Relaxed structures: F-43m InAs(110) on Pm-3m Ca3SnO(110)

4 cells of InAs(110) on 3 of Ca3SnO(110), with [1-10] along [1-11]; the film is strained by −3.3% and −3.3% in the plane and +2.8% along its normal. The learned potential PET-MAD placed the film on the substrate, for up to three pairs of terminations. DFT then relaxed up to 6 Å on each side of the interface, with the rest of the substrate held and the rest of the film rigid, and the same atoms of each slab alone.

The interface (44 As, 63 Ca, 44 In, 21 O and 21 Sn atoms), relaxed in r2SCAN+rVV10:
193
Lattice="4.8088 6.8006 0 -9.6175 6.8006 0 0 0 60.48" pbc="T T F"
Ca -7.22 5.445 6.569
Ca -2.411 5.445 6.569
Ca 2.397 5.445 6.569
Ca -0.003 3.309 7.879
O -2.411 3.603 7.923
O 2.398 3.603 7.923
Ca -4.812 10.11 7.879
Ca -0.003 10.11 7.879
O -2.411 10.403 7.923
Sn -4.813 6.731 7.974
Sn -0.004 6.731 7.974
Sn -4.813 13.532 7.974
Ca -7.214 8.42 9.411
Ca -2.405 8.42 9.411
Ca 2.404 8.42 9.411
Ca -2.405 5.021 9.753
Ca 2.404 5.021 9.753
Ca -2.405 11.822 9.753
Ca -0.001 0.031 11.316
Sn -0.003 3.364 11.333
O -7.216 6.799 11.346
Ca -4.81 6.832 11.316
O -2.407 6.799 11.346
Ca -0.001 6.832 11.316
O 2.401 6.799 11.346
Sn -4.811 10.164 11.333
Sn -0.003 10.164 11.333
Ca -2.404 1.7 13.004
Ca -7.213 5.1 13.004
Ca -2.404 5.101 13.004
Ca 2.404 5.1 13.004
Ca -7.213 8.501 13.004
Ca -2.404 8.501 13.004
Sn 0 0 14.705
Ca -4.809 3.4 14.705
O -2.404 3.4 14.705
Ca 0 3.4 14.705
O 2.404 3.4 14.705
Sn -4.809 6.801 14.705
Sn 0 6.801 14.705
Ca -4.809 10.201 14.705
O -2.404 10.201 14.705
Ca -2.404 1.7 16.405
Ca -7.213 5.1 16.405
Ca -2.404 5.101 16.405
Ca 2.404 5.1 16.405
Ca -7.213 8.501 16.405
Ca -2.404 8.501 16.405
Ca 0 0 18.105
Sn -4.809 3.4 18.105
Sn 0 3.4 18.105
O -7.213 6.801 18.105
Ca -4.809 6.801 18.105
O -2.404 6.801 18.105
Ca 0 6.801 18.105
O 2.404 6.801 18.105
Sn -4.809 10.201 18.105
Ca -2.404 1.7 19.805
Ca -7.213 5.101 19.805
Ca -2.404 5.101 19.805
Ca 2.404 5.1 19.805
Ca -7.213 8.501 19.805
Ca -2.404 8.501 19.805
Sn 0 0 21.505
Ca -4.809 3.4 21.505
O -2.404 3.4 21.505
Ca 0 3.4 21.505
O 2.404 3.4 21.505
Sn -4.809 6.801 21.505
Sn 0 6.801 21.505
Ca -4.809 10.201 21.505
O -2.404 10.201 21.505
Ca -2.404 1.7 23.205
Ca -7.213 5.1 23.205
Ca -2.404 5.101 23.205
Ca 2.404 5.1 23.205
Ca -7.213 8.501 23.205
Ca -2.404 8.501 23.205
O -2.403 6.814 24.838
Sn 0.003 10.193 24.787
Sn 0.024 3.387 24.896
Ca -9.584 6.791 24.869
O -7.244 6.797 24.872
Ca -4.833 6.824 24.869
O 2.436 6.771 24.871
Ca -0.008 6.853 24.864
Sn -4.831 10.207 24.91
Ca 2.374 5.006 26.603
Ca -2.361 5.079 26.563
Ca 2.506 8.403 26.602
Ca -2.406 11.885 26.586
Ca -2.434 8.49 26.698
Ca -7.27 8.534 26.901
O -2.389 3.336 27.904
Ca -4.601 3.306 28.017
Sn -4.83 6.722 28.083
Sn -0.016 6.698 28.107
O -2.374 10.272 28.101
O 2.401 3.576 28.363
Sn -4.838 13.498 28.394
Ca -4.774 10.16 28.495
Ca -0.279 3.264 28.606
Ca 2.167 5.22 29.926
Ca -1.779 11.259 30.017
As -0.333 8.318 30.23
Ca -3.193 7.443 30.639
In -3.469 3.92 30.982
In -8.951 6.533 31.185
As -0.771 4.086 31.363
As -6.242 7.045 31.426
As -4.082 10.49 31.495
In -0.304 6.588 32.203
In -6.281 9.407 32.317
As -4.88 3.643 33.509
As -0.306 0.393 33.597
In -0.402 2.995 33.711
In -5.124 6.229 33.74
In 2 6.492 33.738
As -2.578 7.154 33.65
In -2.614 9.784 33.695
As 2.044 3.864 34.079
In -3.984 3.02 35.92
In -8.758 6.422 35.891
As -6.242 7.146 35.942
As -3.767 10.621 35.917
As -1.503 3.795 35.961
In -1.506 6.393 35.959
As 0.953 7.229 36.024
In -6.19 9.731 36.074
As -0.244 0.399 38.176
In -0.299 2.988 38.176
As -5.053 3.799 38.176
As 2.16 3.799 38.176
In -5.108 6.388 38.176
In 2.105 6.388 38.176
As -2.649 7.199 38.176
In -2.703 9.788 38.176
In -3.905 2.988 40.388
As -1.447 3.799 40.388
In -8.714 6.388 40.388
In -1.501 6.388 40.388
As -6.255 7.199 40.388
As 0.958 7.199 40.388
In -6.31 9.788 40.388
As -3.851 10.6 40.388
As -0.244 0.399 42.599
In -0.299 2.988 42.6
As -5.053 3.799 42.599
As 2.16 3.799 42.599
In -5.108 6.388 42.6
In 2.105 6.388 42.6
As -2.649 7.199 42.599
In -2.703 9.788 42.6
In -3.905 2.988 44.812
As -1.447 3.799 44.811
In -8.714 6.388 44.812
In -1.501 6.388 44.812
As -6.255 7.199 44.811
As 0.958 7.199 44.811
In -6.31 9.788 44.812
As -3.851 10.6 44.811
As -0.244 0.399 47.023
In -0.299 2.988 47.024
As -5.053 3.799 47.023
As 2.16 3.799 47.023
In -5.108 6.388 47.024
In 2.105 6.388 47.024
As -2.649 7.199 47.023
In -2.703 9.788 47.024
In -3.886 2.971 49.196
In -8.695 6.371 49.196
In -1.481 6.371 49.196
In -6.29 9.771 49.196
As -1.42 3.778 49.259
As -6.229 7.178 49.259
As 0.984 7.178 49.259
As -3.824 10.579 49.259
As -0.25 0.393 51.398
As -5.059 3.794 51.398
As 2.154 3.794 51.398
As -2.655 7.194 51.398
In -0.312 2.987 51.532
In -5.121 6.388 51.532
In 2.092 6.388 51.532
In -2.717 9.788 51.532
In -3.535 2.714 53.181
In -8.343 6.114 53.181
In -1.13 6.114 53.181
In -5.939 9.515 53.181
As -1.25 3.649 53.933
As -6.059 7.049 53.933
As 1.155 7.049 53.933
As -3.654 10.449 53.933

The strained slab of F-43m InAs(110) alone (44 As and 44 In atoms), relaxed in r2SCAN+rVV10:
88
Lattice="4.8088 6.8006 0 -9.6175 6.8006 0 0 0 35.84" pbc="T T F"
As -1.253 3.672 6.572
As -6.062 7.073 6.572
As 1.152 7.073 6.572
As -3.657 10.473 6.572
In -3.533 2.735 7.33
In -8.342 6.135 7.33
In -1.129 6.135 7.33
In -5.938 9.535 7.33
In -0.308 3.006 8.961
In -5.117 6.406 8.961
In 2.096 6.406 8.961
In -2.712 9.806 8.961
As -0.244 0.41 9.126
As -5.052 3.81 9.126
As 2.161 3.81 9.126
As -2.648 7.21 9.126
As -1.409 3.788 11.249
As -6.217 7.188 11.248
As 0.996 7.188 11.249
As -3.813 10.589 11.248
In -3.876 2.982 11.323
In -8.684 6.382 11.323
In -1.471 6.382 11.323
In -6.28 9.783 11.323
As -0.239 0.414 13.495
In -0.294 3.003 13.495
As -5.048 3.814 13.495
As 2.165 3.814 13.495
In -5.103 6.403 13.495
In 2.111 6.403 13.495
As -2.644 7.214 13.495
In -2.698 9.803 13.495
In -3.9 3.003 15.707
As -1.441 3.814 15.707
In -8.709 6.403 15.707
In -1.496 6.403 15.707
As -6.25 7.215 15.707
As 0.963 7.214 15.707
In -6.305 9.803 15.707
As -3.846 10.615 15.707
As -0.239 0.414 17.919
In -0.294 3.003 17.919
As -5.048 3.814 17.919
As 2.165 3.814 17.919
In -5.103 6.403 17.919
In 2.111 6.403 17.919
As -2.644 7.214 17.919
In -2.698 9.803 17.919
In -3.9 3.003 20.131
As -1.441 3.814 20.131
In -8.709 6.403 20.131
In -1.496 6.403 20.131
As -6.25 7.215 20.131
As 0.963 7.214 20.131
In -6.305 9.803 20.131
As -3.846 10.615 20.131
As -0.239 0.414 22.343
In -0.294 3.003 22.343
As -5.048 3.814 22.343
As 2.165 3.814 22.343
In -5.103 6.403 22.343
In 2.111 6.403 22.343
As -2.644 7.214 22.343
In -2.698 9.803 22.343
In -3.881 2.986 24.515
In -8.689 6.386 24.515
In -1.476 6.386 24.515
In -6.285 9.787 24.515
As -1.415 3.793 24.578
As -6.224 7.193 24.578
As 0.989 7.193 24.578
As -3.819 10.594 24.578
As -0.245 0.409 26.717
As -5.054 3.809 26.717
As 2.159 3.809 26.717
As -2.65 7.209 26.717
In -0.307 3.002 26.851
In -5.116 6.403 26.851
In 2.097 6.403 26.851
In -2.712 9.803 26.851
In -3.529 2.729 28.5
In -8.338 6.13 28.5
In -1.125 6.13 28.5
In -5.934 9.53 28.5
As -1.245 3.664 29.252
As -6.053 7.064 29.252
As 1.16 7.064 29.252
As -3.649 10.464 29.252
